Relaxed surfaces of ScPd2Sn2 (Pmmn)

Miller indices refer to the conventional cell with roughly a = 4.6 Å, b = 4.7 Å, c = 9.5 Å. A slab's termination, or an adsorbate's site, needn't be the most stable one. Unless it was free, the lattice is the bulk crystal's, which may come from another functional.

A (010) slab (8 Pd, 4 Sc and 8 Sn atoms), relaxed in RPBE:
20
Lattice="4.6766 0 0 0 9.5959 0 0 0 22.0465" pbc="T T F"
Sn 3.507 1.468 7.402
Sn 3.507 4.702 7.364
Pd 1.169 2.975 7.488
Sc 3.507 7.858 7.636
Pd 1.169 9.478 7.642
Sn 1.169 4.745 9.665
Sc 1.169 1.639 9.791
Pd 3.507 0.045 9.878
Pd 3.507 6.317 9.887
Sn 1.169 7.905 9.872
Sn 3.507 1.691 12.175
Pd 1.169 3.279 12.16
Pd 1.169 9.551 12.169
Sc 3.507 7.957 12.255
Sn 3.507 4.851 12.382
Pd 3.507 0.118 14.404
Sc 1.169 1.738 14.411
Pd 3.507 6.621 14.558
Sn 1.169 8.128 14.645
Sn 1.169 4.894 14.682

A (010) slab with O added as an adsorbate (1 O, 16 Pd, 8 Sc and 16 Sn atoms), relaxed in RPBE with the first 20 atoms held:
41
Lattice="9.3532 0 0 0 9.5959 0 0 0 22.0465" pbc="T T F"
Sn 3.507 4.702 6.114
Sn 8.184 4.702 6.114
Sn 3.507 1.468 6.152
Sn 8.184 1.468 6.152
Pd 1.169 2.975 6.238
Pd 5.846 2.975 6.238
Sc 3.507 7.858 6.386
Sc 8.184 7.858 6.386
Pd 1.169 9.478 6.392
Pd 5.846 9.478 6.392
Sn 1.169 4.745 8.415
Sn 5.846 4.745 8.415
Sc 1.169 1.639 8.541
Sc 5.846 1.639 8.541
Pd 3.507 0.045 8.628
Pd 8.184 0.045 8.628
Pd 3.507 6.317 8.637
Pd 8.184 6.317 8.637
Sn 1.169 7.905 8.622
Sn 5.846 7.905 8.622
Sn 3.507 1.666 10.766
Pd 1.192 3.263 10.921
Pd 5.823 3.263 10.921
Sc 3.507 7.901 10.939
Pd 1.166 0.032 11.029
Pd 5.848 0.032 11.029
Sn 8.184 1.699 10.996
Sc 8.184 7.988 11.006
Sn 3.507 4.836 11.12
Sn 8.184 4.844 11.082
Pd 3.507 9.445 13.007
Pd 8.184 0.032 13.144
Pd 3.507 6.577 13.29
Pd 8.184 6.585 13.297
Sc 1.766 1.966 13.392
Sc 5.249 1.966 13.392
Sn 1.139 4.942 13.382
Sn 5.876 4.942 13.382
Sn 1.137 8.102 13.369
Sn 5.878 8.102 13.369
O 3.507 2.122 14.217

A (010) slab (16 Pd, 8 Sc and 16 Sn atoms), relaxed in RPBE with the first 20 atoms held:
40
Lattice="9.3532 0 0 0 9.5959 0 0 0 22.0465" pbc="T T F"
Sn 3.507 4.702 6.114
Sn 8.184 4.702 6.114
Sn 3.507 1.468 6.152
Sn 8.184 1.468 6.152
Pd 1.169 2.975 6.238
Pd 5.846 2.975 6.238
Sc 3.507 7.858 6.386
Sc 8.184 7.858 6.386
Pd 1.169 9.478 6.392
Pd 5.846 9.478 6.392
Sn 1.169 4.745 8.415
Sn 5.846 4.745 8.415
Sc 1.169 1.639 8.541
Sc 5.846 1.639 8.541
Pd 3.507 0.045 8.628
Pd 8.184 0.045 8.628
Pd 3.507 6.317 8.637
Pd 8.184 6.317 8.637
Sn 1.169 7.905 8.622
Sn 5.846 7.905 8.622
Sn 3.507 1.687 10.927
Sn 8.184 1.688 10.929
Pd 1.169 3.274 10.91
Pd 5.846 3.274 10.91
Pd 1.17 9.553 10.915
Pd 5.845 9.553 10.915
Sc 3.507 7.954 11.003
Sc 8.184 7.955 11.003
Sn 3.507 4.847 11.128
Sn 8.184 4.847 11.131
Pd 3.507 0.116 13.159
Pd 8.184 0.115 13.159
Sc 1.169 1.743 13.169
Sc 5.846 1.743 13.169
Pd 3.507 6.623 13.308
Pd 8.184 6.622 13.305
Sn 1.171 4.892 13.426
Sn 5.843 4.892 13.426
Sn 1.169 8.132 13.394
Sn 5.846 8.132 13.394

A (010) slab with CO added as an adsorbate (1 C, 1 O, 16 Pd, 8 Sc and 16 Sn atoms), relaxed in RPBE with the first 20 atoms held:
42
Lattice="9.3532 0 0 0 9.5959 0 0 0 22.0465" pbc="T T F"
Sn 3.507 4.702 6.114
Sn 8.184 4.702 6.114
Sn 3.507 1.468 6.152
Sn 8.184 1.468 6.152
Pd 1.169 2.975 6.238
Pd 5.846 2.975 6.238
Sc 3.507 7.858 6.386
Sc 8.184 7.858 6.386
Pd 1.169 9.478 6.392
Pd 5.846 9.478 6.392
Sn 1.169 4.745 8.415
Sn 5.846 4.745 8.415
Sc 1.169 1.639 8.541
Sc 5.846 1.639 8.541
Pd 3.507 0.045 8.628
Pd 8.184 0.045 8.628
Pd 3.507 6.317 8.637
Pd 8.184 6.317 8.637
Sn 1.169 7.905 8.622
Sn 5.846 7.905 8.622
Sn 3.51 1.676 10.872
Pd 1.18 3.248 10.924
Pd 5.831 3.245 10.936
Pd 1.178 9.583 10.9
Pd 5.831 9.589 10.91
Sn 8.178 1.693 11
Sc 3.507 7.922 10.955
Sc 8.18 7.976 11.003
Sn 3.512 4.833 11.125
Sn 8.196 4.849 11.091
Pd 3.493 0.069 13.164
Pd 8.161 0.115 13.197
Sc 1.254 1.774 13.307
Sc 5.742 1.78 13.335
Pd 3.507 6.633 13.271
Pd 8.193 6.62 13.28
Sn 1.149 8.118 13.327
Sn 5.854 8.124 13.336
Sn 1.18 4.9 13.407
Sn 5.894 4.937 13.378
C 3.253 1.833 14.375
O 4.265 2.263 14.933

A (010) slab with CO added as an adsorbate (1 C, 1 O, 16 Pd, 8 Sc and 16 Sn atoms), relaxed in RPBE with the first 20 atoms held:
42
Lattice="9.3532 0 0 0 9.5959 0 0 0 22.0465" pbc="T T F"
Sn 3.507 4.702 6.114
Sn 8.184 4.702 6.114
Sn 3.507 1.468 6.152
Sn 8.184 1.468 6.152
Pd 1.169 2.975 6.238
Pd 5.846 2.975 6.238
Sc 3.507 7.858 6.386
Sc 8.184 7.858 6.386
Pd 1.169 9.478 6.392
Pd 5.846 9.478 6.392
Sn 1.169 4.745 8.415
Sn 5.846 4.745 8.415
Sc 1.169 1.639 8.541
Sc 5.846 1.639 8.541
Pd 3.507 0.045 8.628
Pd 8.184 0.045 8.628
Pd 3.507 6.317 8.637
Pd 8.184 6.317 8.637
Sn 1.169 7.905 8.622
Sn 5.846 7.905 8.622
Sn 8.184 1.701 10.894
Pd 1.188 3.259 10.918
Pd 5.827 3.259 10.918
Pd 1.165 9.56 10.912
Pd 5.85 9.56 10.912
Sn 3.507 1.614 10.995
Sc 8.184 7.938 10.989
Sc 3.507 7.985 11.046
Sn 3.507 4.84 11.107
Sn 8.184 4.835 11.108
Pd 8.184 0.123 13.113
Sc 1.119 1.73 13.171
Sc 5.896 1.73 13.171
Pd 3.507 6.604 13.295
Pd 8.184 6.618 13.286
Sn 1.157 4.904 13.407
Sn 5.858 4.904 13.407
Sn 1.17 8.13 13.359
Sn 5.845 8.13 13.359
Pd 3.507 0.2 13.648
C 3.507 1.076 15.348
O 3.507 1.516 16.424

A (101) slab (12 Pd, 6 Sc and 12 Sn atoms), relaxed in RPBE:
30
Lattice="4.7644 0 0 0 10.6748 0 0 0 26.8072" pbc="T T F"
Sn 1.191 6.641 7.572
Sn 3.573 2.615 8.199
Pd 3.573 7.983 8.242
Pd 1.191 4.173 8.881
Sc 1.191 9.48 8.873
Sc 3.573 5.552 9.449
Pd 3.573 0.198 9.494
Sn 1.191 1.7 10.172
Pd 1.191 7.145 10.414
Sn 3.573 8.533 10.972
Sn 1.191 4.61 11.642
Sn 3.573 0.705 12.328
Pd 3.573 6.019 12.289
Pd 1.191 2.177 13.006
Sc 1.191 7.542 13.171
Sc 3.573 3.563 13.636
Pd 3.573 8.928 13.801
Pd 1.191 5.086 14.518
Sn 1.191 10.401 14.48
Sn 3.573 6.495 15.165
Sn 1.191 2.572 15.835
Pd 3.573 3.961 16.394
Sn 3.573 9.406 16.635
Pd 1.191 0.233 17.314
Sc 1.191 5.554 17.358
Sc 3.573 1.626 17.934
Pd 3.573 6.933 17.926
Pd 1.191 3.122 18.566
Sn 1.191 8.491 18.608
Sn 3.573 4.465 19.235

A (101) slab with O added as an adsorbate (1 O, 24 Pd, 12 Sc and 24 Sn atoms), relaxed in RPBE with the first 30 atoms held:
61
Lattice="9.5287 0 0 0 10.6748 0 0 0 26.8072" pbc="T T F"
Sn 1.191 6.641 6.322
Sn 5.955 6.641 6.322
Sn 3.573 2.615 6.949
Sn 8.338 2.615 6.949
Pd 3.573 7.983 6.992
Pd 8.338 7.983 6.992
Pd 1.191 4.173 7.631
Pd 5.955 4.173 7.631
Sc 1.191 9.48 7.623
Sc 5.955 9.48 7.623
Pd 3.573 0.198 8.244
Pd 8.338 0.198 8.244
Sc 3.573 5.552 8.199
Sc 8.338 5.552 8.199
Sn 1.191 1.7 8.922
Sn 5.955 1.7 8.922
Pd 1.191 7.145 9.164
Pd 5.955 7.145 9.164
Sn 3.573 8.533 9.722
Sn 8.338 8.533 9.722
Sn 1.191 4.61 10.392
Sn 5.955 4.61 10.392
Pd 3.573 6.019 11.039
Pd 8.338 6.019 11.039
Sn 3.573 0.705 11.078
Sn 8.338 0.705 11.078
Pd 1.191 2.177 11.756
Pd 5.955 2.177 11.756
Sc 1.191 7.542 11.921
Sc 5.955 7.542 11.921
Sc 3.577 3.566 12.417
Sc 8.334 3.566 12.417
Pd 3.601 8.935 12.555
Pd 8.31 8.935 12.555
Sn 1.191 10.366 13.068
Pd 5.955 5.04 13.258
Pd 1.191 5.067 13.251
Sn 5.955 10.415 13.254
Sn 3.533 6.49 13.923
Sn 8.378 6.49 13.923
Sn 1.191 2.56 14.529
Sn 5.955 2.564 14.619
Pd 3.594 3.991 15.226
Pd 8.317 3.991 15.226
Sn 3.69 9.533 15.411
Sn 8.221 9.533 15.411
Pd 1.191 10.67 15.729
Sc 5.955 5.579 16.026
Pd 5.955 0.322 16.158
Sc 1.191 5.287 16.266
Pd 3.638 6.99 16.614
Pd 8.273 6.99 16.614
Sc 2.896 1.85 17.063
Sc 9.015 1.85 17.063
Sn 1.191 8.272 17.063
Pd 5.955 3.19 17.273
Sn 5.955 8.501 17.411
O 1.191 1.468 17.927
Sn 3.771 4.689 18.115
Sn 8.14 4.689 18.115
Pd 1.191 3.879 18.416

A (101) slab with CO added as an adsorbate (1 C, 1 O, 24 Pd, 12 Sc and 24 Sn atoms), relaxed in RPBE with the first 30 atoms held:
62
Lattice="9.5287 0 0 0 10.6748 0 0 0 26.8072" pbc="T T F"
Sn 1.191 6.641 6.322
Sn 5.955 6.641 6.322
Sn 3.573 2.615 6.949
Sn 8.338 2.615 6.949
Pd 3.573 7.983 6.992
Pd 8.338 7.983 6.992
Pd 1.191 4.173 7.631
Pd 5.955 4.173 7.631
Sc 1.191 9.48 7.623
Sc 5.955 9.48 7.623
Pd 3.573 0.198 8.244
Pd 8.338 0.198 8.244
Sc 3.573 5.552 8.199
Sc 8.338 5.552 8.199
Sn 1.191 1.7 8.922
Sn 5.955 1.7 8.922
Pd 1.191 7.145 9.164
Pd 5.955 7.145 9.164
Sn 3.573 8.533 9.722
Sn 8.338 8.533 9.722
Sn 1.191 4.61 10.392
Sn 5.955 4.61 10.392
Pd 3.573 6.019 11.039
Pd 8.338 6.019 11.039
Sn 3.573 0.705 11.078
Sn 8.338 0.705 11.078
Pd 1.191 2.177 11.756
Pd 5.955 2.177 11.756
Sc 1.191 7.542 11.921
Sc 5.955 7.542 11.921
Sc 3.565 3.558 12.378
Sc 8.347 3.558 12.38
Pd 3.572 8.938 12.553
Pd 8.341 8.938 12.553
Sn 1.192 10.418 13.215
Sn 5.956 10.395 13.24
Pd 1.189 5.064 13.284
Pd 5.955 5.085 13.257
Sn 3.562 6.505 13.906
Sn 8.349 6.503 13.907
Sn 5.961 2.568 14.567
Sn 1.199 2.596 14.669
Pd 3.615 3.985 15.108
Pd 8.311 3.981 15.117
Sn 3.593 9.429 15.394
Sn 8.326 9.43 15.392
Pd 1.196 0.202 16.023
Pd 5.961 0.274 16.092
Sc 1.195 5.476 16.145
Sc 5.959 5.564 16.087
Pd 3.567 6.932 16.642
Pd 8.35 6.932 16.642
Sc 3.549 1.665 16.688
Sc 8.373 1.665 16.695
Pd 5.96 3.135 17.282
Sn 1.194 8.415 17.299
Sn 5.96 8.498 17.335
Pd 1.194 2.92 17.79
Sn 3.584 4.487 17.957
Sn 8.333 4.489 17.964
C 1.174 1.683 19.282
O 1.156 1.118 20.294

A (101) slab with CO added as an adsorbate (1 C, 1 O, 24 Pd, 12 Sc and 24 Sn atoms), relaxed in RPBE with the first 30 atoms held:
62
Lattice="9.5287 0 0 0 10.6748 0 0 0 26.8072" pbc="T T F"
Sn 1.191 6.641 6.322
Sn 5.955 6.641 6.322
Sn 3.573 2.615 6.949
Sn 8.338 2.615 6.949
Pd 3.573 7.983 6.992
Pd 8.338 7.983 6.992
Pd 1.191 4.173 7.631
Pd 5.955 4.173 7.631
Sc 1.191 9.48 7.623
Sc 5.955 9.48 7.623
Pd 3.573 0.198 8.244
Pd 8.338 0.198 8.244
Sc 3.573 5.552 8.199
Sc 8.338 5.552 8.199
Sn 1.191 1.7 8.922
Sn 5.955 1.7 8.922
Pd 1.191 7.145 9.164
Pd 5.955 7.145 9.164
Sn 3.573 8.533 9.722
Sn 8.338 8.533 9.722
Sn 1.191 4.61 10.392
Sn 5.955 4.61 10.392
Pd 3.573 6.019 11.039
Pd 8.338 6.019 11.039
Sn 3.573 0.705 11.078
Sn 8.338 0.705 11.078
Pd 1.191 2.177 11.756
Pd 5.955 2.177 11.756
Sc 1.191 7.542 11.921
Sc 5.955 7.542 11.921
Sc 3.57 3.557 12.384
Sc 8.346 3.558 12.388
Pd 3.571 8.935 12.554
Pd 8.341 8.927 12.551
Sn 1.187 10.409 13.233
Sn 5.959 10.395 13.225
Pd 1.207 5.066 13.284
Pd 5.963 5.074 13.263
Sn 3.571 6.499 13.911
Sn 8.358 6.492 13.906
Sn 1.205 2.575 14.64
Sn 5.927 2.566 14.585
Pd 3.579 3.992 15.129
Pd 8.317 3.97 15.129
Sn 3.583 9.434 15.385
Sn 8.334 9.401 15.382
Pd 1.171 0.217 16.072
Pd 5.979 0.236 16.062
Sc 1.193 5.498 16.14
Sc 5.968 5.569 16.081
Pd 3.571 6.948 16.648
Sc 8.337 1.639 16.657
Pd 8.348 6.917 16.664
Sc 3.57 1.603 16.824
Pd 5.971 3.148 17.292
Sn 1.188 8.442 17.306
Sn 5.96 8.493 17.343
Pd 1.199 3.033 17.474
Sn 3.621 4.522 17.964
Sn 8.342 4.452 17.987
C 2.489 1.553 18.839
O 2.093 1.382 19.924

A (101) slab with CO added as an adsorbate (1 C, 1 O, 24 Pd, 12 Sc and 24 Sn atoms), relaxed in RPBE with the first 30 atoms held:
62
Lattice="9.5287 0 0 0 10.6748 0 0 0 26.8072" pbc="T T F"
Sn 1.191 6.641 6.322
Sn 5.955 6.641 6.322
Sn 3.573 2.615 6.949
Sn 8.338 2.615 6.949
Pd 3.573 7.983 6.992
Pd 8.338 7.983 6.992
Pd 1.191 4.173 7.631
Pd 5.955 4.173 7.631
Sc 1.191 9.48 7.623
Sc 5.955 9.48 7.623
Pd 3.573 0.198 8.244
Pd 8.338 0.198 8.244
Sc 3.573 5.552 8.199
Sc 8.338 5.552 8.199
Sn 1.191 1.7 8.922
Sn 5.955 1.7 8.922
Pd 1.191 7.145 9.164
Pd 5.955 7.145 9.164
Sn 3.573 8.533 9.722
Sn 8.338 8.533 9.722
Sn 1.191 4.61 10.392
Sn 5.955 4.61 10.392
Pd 3.573 6.019 11.039
Pd 8.338 6.019 11.039
Sn 3.573 0.705 11.078
Sn 8.338 0.705 11.078
Pd 1.191 2.177 11.756
Pd 5.955 2.177 11.756
Sc 1.191 7.542 11.921
Sc 5.955 7.542 11.921
Sc 3.567 3.559 12.409
Sc 8.342 3.558 12.415
Pd 3.588 8.941 12.543
Pd 8.321 8.939 12.545
Pd 1.179 5.075 13.247
Sn 1.19 10.39 13.166
Pd 5.951 5.046 13.26
Sn 5.954 10.412 13.259
Sn 3.542 6.501 13.899
Sn 8.354 6.505 13.905
Sn 1.216 2.579 14.597
Sn 5.97 2.569 14.615
Pd 3.597 3.994 15.16
Pd 8.334 4.003 15.177
Sn 3.602 9.519 15.371
Sn 8.252 9.497 15.386
Pd 1.137 0.176 15.958
Sc 5.946 5.584 16.038
Pd 5.928 0.34 16.174
Sc 1.182 5.368 16.178
Pd 3.597 6.998 16.589
Pd 8.304 6.961 16.615
Sc 3.403 1.714 16.934
Sc 8.572 1.758 16.882
Sn 1.174 8.321 17.14
Pd 5.935 3.17 17.297
Sn 5.937 8.514 17.329
C 1.051 1.4 17.89
Sn 3.668 4.662 18.029
Sn 8.185 4.622 18.077
Pd 1.152 3.542 18.159
O 2.092 1.103 18.55

A (101) slab (24 Pd, 12 Sc and 24 Sn atoms), relaxed in RPBE with the first 30 atoms held:
60
Lattice="9.5287 0 0 0 10.6748 0 0 0 26.8072" pbc="T T F"
Sn 1.191 6.641 6.322
Sn 5.955 6.641 6.322
Sn 3.573 2.615 6.949
Sn 8.338 2.615 6.949
Pd 3.573 7.983 6.992
Pd 8.338 7.983 6.992
Pd 1.191 4.173 7.631
Pd 5.955 4.173 7.631
Sc 1.191 9.48 7.623
Sc 5.955 9.48 7.623
Pd 3.573 0.198 8.244
Pd 8.338 0.198 8.244
Sc 3.573 5.552 8.199
Sc 8.338 5.552 8.199
Sn 1.191 1.7 8.922
Sn 5.955 1.7 8.922
Pd 1.191 7.145 9.164
Pd 5.955 7.145 9.164
Sn 3.573 8.533 9.722
Sn 8.338 8.533 9.722
Sn 1.191 4.61 10.392
Sn 5.955 4.61 10.392
Pd 3.573 6.019 11.039
Pd 8.338 6.019 11.039
Sn 3.573 0.705 11.078
Sn 8.338 0.705 11.078
Pd 1.191 2.177 11.756
Pd 5.955 2.177 11.756
Sc 1.191 7.542 11.921
Sc 5.955 7.542 11.921
Sc 3.571 3.562 12.387
Sc 8.34 3.562 12.387
Pd 3.572 8.927 12.555
Pd 8.339 8.927 12.555
Sn 1.191 10.402 13.236
Sn 5.955 10.395 13.229
Pd 1.191 5.075 13.274
Pd 5.955 5.076 13.27
Sn 3.569 6.491 13.915
Sn 8.342 6.491 13.915
Sn 1.191 2.571 14.604
Sn 5.955 2.567 14.586
Pd 3.575 3.962 15.147
Pd 8.335 3.963 15.146
Sn 3.577 9.403 15.392
Sn 8.334 9.403 15.392
Pd 1.191 0.231 16.084
Pd 5.955 0.232 16.069
Sc 1.191 5.529 16.126
Sc 5.955 5.549 16.102
Sc 3.573 1.625 16.691
Sc 8.338 1.625 16.69
Pd 3.573 6.922 16.672
Pd 8.338 6.922 16.672
Pd 5.955 3.117 17.312
Sn 1.191 8.474 17.347
Pd 1.192 3.106 17.357
Sn 5.955 8.483 17.354
Sn 3.58 4.455 17.994
Sn 8.331 4.455 17.994

A (001) slab (4 Pd, 2 Sc and 4 Sn atoms), relaxed in RPBE with the first 6 atoms held:
10
Lattice="4.6766 0 0 0 4.7644 0 0 0 22.996" pbc="T T F"
Sn 3.507 3.573 6.134
Sc 1.169 1.191 6.236
Pd 3.507 1.191 7.747
Pd 1.169 3.573 7.879
Sn 1.169 1.191 9.457
Sc 3.507 3.573 9.524
Pd 3.507 1.191 11.039
Sn 1.169 1.191 12.7
Sn 3.507 3.573 12.664
Pd 1.169 3.573 13.983

A (001) slab (4 Pd, 2 Sc and 4 Sn atoms), relaxed in RPBE with the first 4 atoms held:
10
Lattice="4.6766 0 0 0 4.7644 0 0 0 22.996" pbc="T T F"
Pd 1.169 3.573 6.521
Sn 1.169 1.191 7.806
Sn 3.507 3.573 7.841
Pd 3.507 1.191 9.472
Sn 1.169 1.191 11.015
Sc 3.507 3.573 11.012
Pd 1.169 3.573 12.618
Pd 3.507 1.191 12.755
Sc 1.169 1.191 14.252
Sn 3.507 3.573 14.374

A (001) slab with O added as an adsorbate (1 O, 8 Pd, 4 Sc and 8 Sn atoms), relaxed in RPBE with the first 8 atoms held:
21
Lattice="4.6766 4.7644 0 -4.6766 4.7644 0 0 0 22.996" pbc="T T F"
Pd -3.507 3.573 6.521
Pd 1.169 3.573 6.521
Sn 1.169 1.191 7.806
Sn -1.169 3.573 7.841
Sn 3.507 3.573 7.841
Sn 1.169 5.955 7.806
Pd -1.169 1.191 9.472
Pd -1.169 5.955 9.472
Sc 3.466 3.543 11.025
Sc -1.213 3.615 10.987
Sn 1.144 5.955 11.04
Sn -3.452 5.945 11.109
Pd -1.134 1.272 12.6
Pd 1.043 3.593 12.57
Pd 1.009 8.285 12.636
Pd -0.951 5.947 13.094
Sn -1.318 3.552 14.321
Sn 3.435 3.625 14.33
Sc 1.395 5.85 14.303
Sc 0.927 1.444 14.579
O -0.053 2.526 15.728

A (001) slab with O added as an adsorbate (1 O, 8 Pd, 4 Sc and 8 Sn atoms), relaxed in RPBE with the first 8 atoms held:
21
Lattice="4.6766 4.7644 0 -4.6766 4.7644 0 0 0 22.996" pbc="T T F"
Pd -3.507 3.573 6.521
Pd 1.169 3.573 6.521
Sn 1.169 1.191 7.806
Sn -1.169 3.573 7.841
Sn 3.507 3.573 7.841
Sn 1.169 5.955 7.806
Pd -1.169 1.191 9.472
Pd -1.169 5.955 9.472
Sc -1.179 3.551 11.022
Sn 1.169 6.05 11.002
Sc -1.159 8.316 11.022
Sn 1.169 1.314 11.184
Pd -3.507 3.616 12.412
Pd 1.169 3.82 12.38
Pd -1.249 5.542 13.223
Pd 3.587 5.542 13.223
Sn -0.494 3.188 14.461
Sn 2.833 3.188 14.461
Sc 1.169 6.441 14.451
Sc -3.507 4.953 14.797
O 1.169 7.983 15.611

A (001) slab with O added as an adsorbate (1 O, 8 Pd, 4 Sc and 8 Sn atoms), relaxed in RPBE with the first 12 atoms held:
21
Lattice="4.6766 4.7644 0 -4.6766 4.7644 0 0 0 22.996" pbc="T T F"
Sn -1.169 3.573 6.134
Sn 3.507 3.573 6.134
Sc 1.169 1.191 6.236
Sc 1.169 5.955 6.236
Pd -1.169 1.191 7.747
Pd -1.169 5.955 7.747
Pd -3.507 3.573 7.879
Pd 1.169 3.573 7.879
Sn 1.169 1.191 9.457
Sc -1.169 3.573 9.524
Sc 3.507 3.573 9.524
Sn 1.169 5.955 9.457
Pd 0.959 3.572 11.028
Pd -1.157 1.425 11.111
Pd -1.158 5.725 11.108
O -0.994 8.351 11.398
Sn 1.272 5.945 12.834
Sn -3.392 5.985 12.843
Sn -1.027 3.572 13.02
Sn 3.246 3.593 13.468
Pd 1.153 8.347 14.054

A (001) slab with CO added as an adsorbate (1 C, 1 O, 8 Pd, 4 Sc and 8 Sn atoms), relaxed in RPBE with the first 8 atoms held:
22
Lattice="4.6766 4.7644 0 -4.6766 4.7644 0 0 0 22.996" pbc="T T F"
Pd -3.507 3.573 6.521
Pd 1.169 3.573 6.521
Sn 1.169 1.191 7.806
Sn -1.169 3.573 7.841
Sn 3.507 3.573 7.841
Sn 1.169 5.955 7.806
Pd -1.169 1.191 9.472
Pd -1.169 5.955 9.472
Sc -1.168 3.569 11.009
Sn -3.507 5.949 11.046
Sn 1.169 5.948 11.022
Sc -1.17 8.333 11.009
Pd 1.169 3.583 12.621
Pd 1.169 8.312 12.617
Pd -1.156 5.949 12.747
Pd 3.495 5.949 12.747
Sc 1.17 5.949 14.248
Sn -1.17 3.566 14.361
Sc -3.507 5.941 14.355
Sn -1.168 8.33 14.361
C -3.496 5.87 16.696
O -3.492 5.842 17.846

A (001) slab with CO added as an adsorbate (1 C, 1 O, 8 Pd, 4 Sc and 8 Sn atoms), relaxed in RPBE with the first 12 atoms held:
22
Lattice="4.6766 4.7644 0 -4.6766 4.7644 0 0 0 22.996" pbc="T T F"
Sn -1.169 3.573 6.134
Sn 3.507 3.573 6.134
Sc 1.169 1.191 6.236
Sc 1.169 5.955 6.236
Pd -1.169 1.191 7.747
Pd -1.169 5.955 7.747
Pd -3.507 3.573 7.879
Pd 1.169 3.573 7.879
Sn 1.169 1.191 9.457
Sc -1.169 3.573 9.524
Sc 3.507 3.573 9.524
Sn 1.169 5.955 9.457
Pd -1.169 1.191 11.05
Pd -1.169 5.956 11.05
Sn 1.169 1.239 12.706
Sn -1.115 3.573 12.685
Sn 3.453 3.573 12.685
Sn 1.169 5.908 12.706
Pd -3.507 3.573 13.921
Pd 1.169 3.574 14.241
C 1.172 3.575 16.239
O 1.176 3.577 17.391

A (001) slab (8 Pd, 4 Sc and 8 Sn atoms), relaxed in RPBE with the first 8 atoms held:
20
Lattice="4.6766 4.7644 0 -4.6766 4.7644 0 0 0 22.996" pbc="T T F"
Pd -3.507 3.573 6.521
Pd 1.169 3.573 6.521
Sn 1.169 1.191 7.806
Sn -1.169 3.573 7.841
Sn 3.507 3.573 7.841
Sn 1.169 5.955 7.806
Pd -1.169 1.191 9.472
Pd -1.169 5.955 9.472
Sn 1.169 1.191 11.029
Sc -1.169 3.573 11.017
Sc 3.507 3.573 11.017
Sn 1.169 5.954 11.03
Pd -3.507 3.573 12.624
Pd 1.169 3.572 12.627
Pd -1.17 1.191 12.761
Pd -1.168 5.956 12.76
Sc -3.507 5.953 14.258
Sc 1.17 5.957 14.259
Sn -1.169 3.573 14.374
Sn -1.168 8.337 14.374

A (101) slab (8 Pd, 4 Sc and 8 Sn atoms), relaxed in RPBE:
20
Lattice="4.7644 0 0 0 10.6748 0 0 0 22.6033" pbc="T T F"
Sn 1.191 6.688 7.522
Sn 3.573 2.623 8.202
Pd 3.573 8.008 8.242
Pd 1.191 4.198 8.832
Sc 1.191 9.506 8.938
Sc 3.573 5.577 9.39
Pd 3.573 0.245 9.571
Sn 1.191 1.74 10.171
Pd 1.191 7.151 10.367
Sn 3.573 8.547 10.985
Sn 1.191 4.607 11.618
Pd 3.573 6.004 12.236
Sn 3.573 0.739 12.432
Pd 1.191 2.235 13.032
Sc 1.191 7.577 13.214
Sc 3.573 3.649 13.665
Pd 3.573 8.957 13.771
Pd 1.191 5.146 14.361
Sn 1.191 10.532 14.401
Sn 3.573 6.466 15.081

A (101) slab with H added as an adsorbate (1 H, 16 Pd, 8 Sc and 16 Sn atoms), relaxed in RPBE with the first 22 atoms held:
41
Lattice="9.5287 0 0 0 10.6748 0 0 0 22.6033" pbc="T T F"
Sn 1.191 6.688 6.272
Sn 5.955 6.688 6.272
Sn 3.573 2.623 6.952
Sn 8.338 2.623 6.952
Pd 3.573 8.008 6.992
Pd 8.338 8.008 6.992
Pd 1.191 4.198 7.582
Pd 5.955 4.198 7.582
Sc 1.191 9.506 7.688
Sc 5.955 9.506 7.688
Sc 3.573 5.577 8.14
Sc 8.338 5.577 8.14
Pd 3.573 0.245 8.321
Pd 8.338 0.245 8.321
Sn 1.191 1.74 8.921
Sn 5.955 1.74 8.921
Pd 1.191 7.151 9.117
Pd 5.955 7.151 9.117
Sn 3.573 8.547 9.735
Sn 8.338 8.547 9.735
Sn 1.191 4.607 10.368
Sn 5.955 4.607 10.368
Pd 3.553 5.997 11.007
Pd 8.352 6.004 10.994
Sn 3.56 0.788 11.165
Sn 8.339 0.782 11.168
Pd 5.951 2.259 11.809
Pd 1.196 2.259 11.904
Sc 1.193 7.58 11.928
Sc 5.958 7.59 11.95
Sc 3.609 3.662 12.468
Sc 8.313 3.664 12.465
Pd 3.571 8.981 12.501
Pd 8.34 8.976 12.507
Pd 1.223 5.1 13.127
Pd 5.956 5.169 13.103
Sn 1.193 10.434 13.096
Sn 5.954 10.52 13.107
H 0.878 3.274 13.356
Sn 3.56 6.513 13.83
Sn 8.354 6.5 13.822

A (101) slab with H added as an adsorbate (1 H, 16 Pd, 8 Sc and 16 Sn atoms), relaxed in RPBE with the first 22 atoms held:
41
Lattice="9.5287 0 0 0 10.6748 0 0 0 22.6033" pbc="T T F"
Sn 1.191 6.688 6.272
Sn 5.955 6.688 6.272
Sn 3.573 2.623 6.952
Sn 8.338 2.623 6.952
Pd 3.573 8.008 6.992
Pd 8.338 8.008 6.992
Pd 1.191 4.198 7.582
Pd 5.955 4.198 7.582
Sc 1.191 9.506 7.688
Sc 5.955 9.506 7.688
Sc 3.573 5.577 8.14
Sc 8.338 5.577 8.14
Pd 3.573 0.245 8.321
Pd 8.338 0.245 8.321
Sn 1.191 1.74 8.921
Sn 5.955 1.74 8.921
Pd 1.191 7.151 9.117
Pd 5.955 7.151 9.117
Sn 3.573 8.547 9.735
Sn 8.338 8.547 9.735
Sn 1.191 4.607 10.368
Sn 5.955 4.607 10.368
Pd 3.578 6.018 11.036
Pd 8.335 6.007 11.013
Sn 8.341 0.747 11.176
Sn 3.56 0.756 11.171
Pd 5.946 2.234 11.791
Pd 1.186 2.278 11.847
Sc 5.959 7.597 11.91
Sc 1.195 7.553 11.972
Sc 3.584 3.631 12.415
Sc 8.311 3.63 12.425
Pd 8.341 8.943 12.52
Pd 3.575 8.962 12.504
Pd 5.945 5.114 13.083
Sn 1.188 10.505 13.113
Sn 5.956 10.513 13.134
Pd 1.185 5.058 13.156
Sn 3.678 6.53 13.894
Sn 8.263 6.471 13.858
H 1.441 6.397 14.116
